Relaxed structures from a DFT study of the reaction (O)2Hf(NEtMe)2* + H2O → (O)2Hf(NEtMe)(OH)* + HNEtMe (co-reactant's ligand exchange; following O-H* + Hf(NEtMe)4 → O-Hf(NEtMe)3* + HNEtMe and then O-H* + O-Hf(NEtMe)3* → (O)2Hf(NEtMe)2* + HNEtMe; the grafted Hf is bonded to two O of the surface) on amorphous SiO2 with 4.1 OH per nm²

They can include metastable forms and reference structures, such as a clean host or a free molecule. Learned potentials proposed many of the starting structures, and made any amorphous part.

A slab (C3H19HfNO61Si29), relaxed in r2SCAN+rVV10 with the first 34 atoms held:
114
Lattice="12.0481 0 0 -0.1842 12.0409 0 0 0 27.5" pbc="T T F"
H 6.495 8.504 6
H 1.397 2.37 6.221
H 5.891 4.253 6.189
H 11.44 11.547 6.236
O 0.269 11.59 6.618
O 0.771 2.226 6.933
O 8.161 3.645 7.092
H 10.634 4.226 7.212
Si 6.606 3.958 7.436
Si 6.571 8.685 7.449
Si 0.771 0.764 7.654
O 7.192 10.182 7.744
H 2.94 4.14 7.884
Si 9.444 3.98 8.027
O 5.941 2.668 8.148
O 7.549 7.546 8.092
O 5.076 8.57 8.086
O 2.237 0.405 8.21
O 6.488 5.182 8.481
O 9.145 0.083 8.704
O 11.695 0.874 8.784
O 9.067 5.368 8.81
O 3.884 10.753 8.875
O 9.703 2.679 8.951
Si 7.654 6.183 8.968
Si 7.948 10.878 9
Si 3.326 0.06 9.346
Si 10.2 1.178 9.301
Si 4.285 9.267 9.312
O 8.806 9.659 9.647
O 2.968 8.441 9.835
O 6.863 11.426 10.101
O 5.329 9.28 10.562
O 2.308 11.819 10.685
Si 3.021 4.292 9.319
O 3.034 5.889 9.423
O 4.467 1.165 9.657
Si 5.358 2.515 9.663
O 4.386 3.75 9.988
O 1.815 3.572 10.129
O 7.329 6.413 10.539
Si 2.854 7.007 10.541
O 6.513 2.616 10.802
O 10.339 1.106 10.902
O 1.391 6.752 11.197
Si 9.173 9.493 11.238
O 11.723 3.298 11.49
Si 1.293 3.299 11.638
O 4.129 7.012 11.557
O 10.621 10.054 11.633
O 9.007 3.212 11.711
O 8.992 7.971 11.719
Si 7.079 11.504 11.707
Si 10.425 2.416 11.86
Si 4.955 8.384 11.901
Si 7.593 2.449 11.997
Si 7.658 7.079 11.969
Si 1.996 0.26 12.143
O 7.942 0.873 12.053
O 8.128 10.36 12.114
O 1.92 1.899 12.209
O 0.329 11.761 12.407
O 6.396 7.975 12.489
O 1.706 4.563 12.601
Si 1.161 6.107 12.67
O 5.82 11.338 12.71
O 3.965 9.229 12.849
Si 11.378 10.627 12.945
O 7.956 6.053 13.178
O 11.698 6.096 13.255
O 2.745 11.58 13.265
O 10.663 1.947 13.37
O 7.112 2.806 13.501
O 1.93 7.195 13.612
O 0.093 9.332 13.552
Si 3.344 10.229 13.957
O 10.423 11.392 14.045
Si 1.121 8.39 14.395
Si 5.91 11.301 14.36
Si 10.297 0.895 14.545
H 3.177 1.948 14.741
Si 8.265 6.46 14.734
H 8.015 10.593 14.653
O 8.714 1.043 14.845
Si 11.247 6.377 14.816
O 9.78 7.042 14.807
O 6.175 0.763 14.904
Si 7.319 1.903 14.863
H 3.228 4.376 14.907
O 2.263 9.432 14.879
O 7.114 10.327 14.867
O 4.546 10.667 14.93
H 7.113 8.402 15.087
O 0.212 7.523 15.437
O 7.194 7.474 15.353
H 1.859 1.056 15.491
O 11.251 4.973 15.617
C 2.573 1.87 15.655
O 8.265 5.111 15.659
O 11.167 1.423 15.789
N 1.815 3.11 15.828
C 2.653 4.303 15.837
H 2.041 5.207 15.919
H 9.144 4.938 16.02
H 7.399 3.744 16.07
O 7.144 2.805 16.169
Hf 11.93 3.196 16.282
H 3.917 0.537 16.689
H 3.356 4.309 16.676
C 3.472 1.522 16.837
H 4.293 2.23 16.948
H 2.894 1.504 17.764
O 11.746 3.33 18.182
H 0.188 3.364 19

A slab (C3H19HfNO61Si29), relaxed in r2SCAN+rVV10 with the first 34 atoms held:
114
Lattice="12.0481 0 0 -0.1842 12.0409 0 0 0 27.5" pbc="T T F"
H 6.495 8.504 6
H 1.397 2.37 6.221
H 5.891 4.253 6.189
H 11.44 11.547 6.236
O 0.269 11.59 6.618
O 0.771 2.226 6.933
O 8.161 3.645 7.092
H 10.634 4.226 7.212
Si 6.606 3.958 7.436
Si 6.571 8.685 7.449
Si 0.771 0.764 7.654
O 7.192 10.182 7.744
H 2.94 4.14 7.884
Si 9.444 3.98 8.027
O 5.941 2.668 8.148
O 7.549 7.546 8.092
O 5.076 8.57 8.086
O 2.237 0.405 8.21
O 6.488 5.182 8.481
O 9.145 0.083 8.704
O 11.695 0.874 8.784
O 9.067 5.368 8.81
O 3.884 10.753 8.875
O 9.703 2.679 8.951
Si 7.654 6.183 8.968
Si 7.948 10.878 9
Si 3.326 0.06 9.346
Si 10.2 1.178 9.301
Si 4.285 9.267 9.312
O 8.806 9.659 9.647
O 2.968 8.441 9.835
O 6.863 11.426 10.101
O 5.329 9.28 10.562
O 2.308 11.819 10.685
Si 3.024 4.293 9.318
O 3.041 5.89 9.421
O 4.466 1.165 9.656
Si 5.358 2.514 9.663
O 4.387 3.749 9.989
O 1.816 3.573 10.123
O 7.331 6.411 10.54
Si 2.853 7.007 10.539
O 6.511 2.612 10.804
O 10.336 1.106 10.902
O 1.385 6.748 11.185
Si 9.171 9.494 11.239
O 11.72 3.3 11.478
Si 1.289 3.3 11.631
O 4.124 7.013 11.56
O 10.617 10.058 11.638
O 9.003 3.214 11.706
O 8.993 7.972 11.72
Si 7.077 11.504 11.708
Si 10.422 2.419 11.854
Si 4.955 8.383 11.902
Si 7.592 2.448 11.998
Si 7.66 7.077 11.97
Si 1.994 0.261 12.142
O 7.942 0.872 12.059
O 8.123 10.358 12.114
O 1.914 1.9 12.205
O 0.327 11.762 12.408
O 6.395 7.97 12.49
O 1.699 4.564 12.594
Si 1.153 6.109 12.66
O 5.818 11.339 12.711
O 3.969 9.232 12.85
Si 11.374 10.632 12.95
O 7.965 6.054 13.18
O 11.695 6.094 13.256
O 2.744 11.583 13.264
O 10.662 1.954 13.363
O 7.114 2.809 13.502
O 1.923 7.204 13.594
O 0.083 9.336 13.562
Si 3.344 10.232 13.956
O 10.423 11.404 14.05
Si 1.119 8.392 14.393
Si 5.908 11.303 14.363
Si 10.301 0.909 14.544
H 3.228 2.122 14.716
H 3.234 5.031 14.67
Si 8.277 6.451 14.738
H 8.014 10.604 14.675
Si 11.264 6.364 14.826
O 9.794 7.023 14.824
O 6.179 0.765 14.905
O 8.722 1.062 14.862
Si 7.318 1.909 14.867
O 2.264 9.432 14.875
O 7.111 10.328 14.869
O 4.543 10.673 14.932
H 7.12 8.392 15.088
H 1.99 1.067 15.404
H 4.47 3.983 15.38
O 0.224 7.519 15.439
O 7.207 7.466 15.36
C 2.65 1.909 15.621
C 3.7 4.723 15.606
O 11.289 4.961 15.624
O 8.269 5.098 15.658
O 11.189 1.441 15.777
N 1.867 3.058 16.047
H 9.145 4.924 16.026
H 4.197 5.59 16.046
H 7.387 3.746 16.077
O 7.121 2.81 16.17
Hf 11.952 3.187 16.334
H 3.355 1.597 16.402
C 2.671 4.162 16.579
H 1.989 4.97 16.886
H 3.184 3.826 17.493
O 11.647 3.341 18.214
H 0 3.341 19.08

A slab (C3H19HfNO61Si29), relaxed in r2SCAN+rVV10 with the first 34 atoms held:
114
Lattice="12.0481 0 0 -0.1842 12.0409 0 0 0 27.5" pbc="T T F"
H 6.495 8.504 6
H 1.397 2.37 6.221
H 5.891 4.253 6.189
H 11.44 11.547 6.236
O 0.269 11.59 6.618
O 0.771 2.226 6.933
O 8.161 3.645 7.092
H 10.634 4.226 7.212
Si 6.606 3.958 7.436
Si 6.571 8.685 7.449
Si 0.771 0.764 7.654
O 7.192 10.182 7.744
H 2.94 4.14 7.884
Si 9.444 3.98 8.027
O 5.941 2.668 8.148
O 7.549 7.546 8.092
O 5.076 8.57 8.086
O 2.237 0.405 8.21
O 6.488 5.182 8.481
O 9.145 0.083 8.704
O 11.695 0.874 8.784
O 9.067 5.368 8.81
O 3.884 10.753 8.875
O 9.703 2.679 8.951
Si 7.654 6.183 8.968
Si 7.948 10.878 9
Si 3.326 0.06 9.346
Si 10.2 1.178 9.301
Si 4.285 9.267 9.312
O 8.806 9.659 9.647
O 2.968 8.441 9.835
O 6.863 11.426 10.101
O 5.329 9.28 10.562
O 2.308 11.819 10.685
Si 3.019 4.29 9.321
O 3.016 5.887 9.435
O 4.466 1.167 9.659
Si 5.359 2.517 9.665
O 4.388 3.755 9.986
O 1.82 3.556 10.129
O 7.342 6.406 10.545
Si 2.843 7.011 10.549
O 6.511 2.627 10.809
O 10.344 1.098 10.9
O 1.383 6.764 11.214
Si 9.166 9.497 11.239
O 11.734 3.281 11.498
Si 1.302 3.289 11.642
O 4.121 7.016 11.562
O 10.619 10.052 11.62
O 9.024 3.216 11.686
O 8.997 7.976 11.727
Si 7.077 11.512 11.709
Si 10.431 2.405 11.859
Si 4.955 8.383 11.901
O 7.953 0.88 12.035
Si 7.613 2.456 11.984
Si 7.664 7.082 11.973
Si 1.993 0.257 12.141
O 8.114 10.358 12.111
O 1.936 1.895 12.221
O 0.321 11.767 12.377
O 6.395 7.972 12.48
O 1.707 4.558 12.597
Si 1.147 6.096 12.677
O 5.812 11.388 12.717
O 3.983 9.229 12.868
Si 11.398 10.611 12.922
O 7.962 6.085 13.207
O 11.681 6.084 13.261
O 2.724 11.559 13.262
O 10.643 1.93 13.371
O 7.185 2.816 13.505
O 0.13 9.318 13.505
O 1.924 7.161 13.64
Si 3.337 10.224 13.965
O 10.467 11.357 14.045
Si 1.11 8.371 14.396
Si 5.883 11.386 14.368
Si 10.325 0.853 14.536
O 8.723 0.921 14.81
H 3.442 3.827 14.755
Si 8.182 6.534 14.767
O 6.166 0.852 14.919
Si 7.403 1.901 14.855
Si 11.312 6.253 14.865
O 2.265 9.409 14.886
O 7.135 10.481 14.887
O 4.532 10.717 14.929
H 7.977 10.957 14.904
H 3.227 1.455 14.993
O 9.768 6.651 15.009
H 7.384 8.757 14.959
O 7.383 7.828 15.25
O 0.157 7.536 15.422
H 2.35 4.905 15.634
O 11.629 4.869 15.613
C 2.887 3.957 15.694
H 1.852 0.768 15.85
O 11.182 1.373 15.786
O 7.557 5.376 15.751
C 2.622 1.547 15.904
N 1.96 2.852 15.895
H 7.523 3.785 16.014
O 7.451 2.815 16.158
Hf 0.026 3.078 16.334
H 6.924 5.755 16.368
H 3.614 4.039 16.509
H 3.914 0.288 17.085
C 3.504 1.298 17.123
H 4.347 1.989 17.16
H 2.926 1.402 18.044
O 11.888 3.181 18.24
H 0.332 3.201 19.058

A slab (C3H19HfNO61Si29), relaxed in r2SCAN+rVV10 with the first 34 atoms held:
114
Lattice="12.0481 0 0 -0.1842 12.0409 0 0 0 27.5" pbc="T T F"
H 6.495 8.504 6
H 1.397 2.37 6.221
H 5.891 4.253 6.189
H 11.44 11.547 6.236
O 0.269 11.59 6.618
O 0.771 2.226 6.933
O 8.161 3.645 7.092
H 10.634 4.226 7.212
Si 6.606 3.958 7.436
Si 6.571 8.685 7.449
Si 0.771 0.764 7.654
O 7.192 10.182 7.744
H 2.94 4.14 7.884
Si 9.444 3.98 8.027
O 5.941 2.668 8.148
O 7.549 7.546 8.092
O 5.076 8.57 8.086
O 2.237 0.405 8.21
O 6.488 5.182 8.481
O 9.145 0.083 8.704
O 11.695 0.874 8.784
O 9.067 5.368 8.81
O 3.884 10.753 8.875
O 9.703 2.679 8.951
Si 7.654 6.183 8.968
Si 7.948 10.878 9
Si 3.326 0.06 9.346
Si 10.2 1.178 9.301
Si 4.285 9.267 9.312
O 8.806 9.659 9.647
O 2.968 8.441 9.835
O 6.863 11.426 10.101
O 5.329 9.28 10.562
O 2.308 11.819 10.685
Si 3.02 4.295 9.318
O 3.043 5.893 9.416
O 4.467 1.164 9.656
Si 5.355 2.515 9.662
O 4.383 3.749 9.988
O 1.812 3.584 10.132
O 7.34 6.412 10.544
Si 2.857 7.006 10.539
O 6.506 2.616 10.806
O 10.331 1.102 10.901
O 1.395 6.743 11.19
Si 9.174 9.493 11.237
O 11.719 3.29 11.489
Si 1.289 3.303 11.64
O 4.131 7.011 11.555
O 10.624 10.057 11.622
O 9.001 3.213 11.703
O 8.995 7.975 11.728
Si 7.078 11.501 11.706
Si 10.418 2.414 11.854
Si 4.954 8.384 11.901
Si 7.59 2.45 11.996
Si 7.661 7.078 11.978
Si 1.999 0.265 12.144
O 7.933 0.873 12.061
O 8.134 10.365 12.114
O 1.921 1.903 12.209
O 0.328 11.77 12.4
O 6.395 7.976 12.488
O 1.69 4.561 12.612
Si 1.155 6.11 12.667
O 5.817 11.327 12.703
O 3.957 9.233 12.839
Si 11.389 10.623 12.932
O 7.962 6.064 13.197
O 11.688 6.128 13.24
O 2.743 11.589 13.272
O 10.635 1.936 13.363
O 7.124 2.805 13.508
O 0.108 9.332 13.529
O 1.932 7.195 13.607
Si 3.34 10.23 13.954
O 10.433 11.38 14.043
Si 1.124 8.39 14.389
Si 5.904 11.291 14.353
Si 10.294 0.877 14.529
H 8.024 10.635 14.65
Si 7.319 1.877 14.85
Si 11.287 6.351 14.826
Si 8.25 6.463 14.762
O 6.163 0.757 14.892
O 8.71 1.011 14.856
O 9.793 6.942 14.893
O 2.262 9.434 14.877
O 7.129 10.345 14.861
O 4.549 10.652 14.927
H 7.192 8.488 15.058
O 7.24 7.561 15.339
O 0.208 7.545 15.432
O 11.445 4.944 15.585
O 8.078 5.122 15.668
O 11.145 1.43 15.784
H 7.264 3.743 15.977
O 7.176 2.782 16.168
H 8.735 4.946 16.366
Hf 11.266 3.239 16.59
H 1.635 1.578 17.085
H 8.776 3.102 17.453
O 9.587 3.629 17.49
H 2.715 2.736 17.85
N 0.678 3.217 17.942
C 1.749 2.224 17.963
H 0.026 5.027 18.785
C 0.799 4.268 18.938
H 1.773 4.769 18.865
H 2.564 0.614 19.143
C 1.769 1.358 19.216
H 0.818 0.837 19.339
H 0.681 3.889 19.959
H 1.954 1.953 20.111
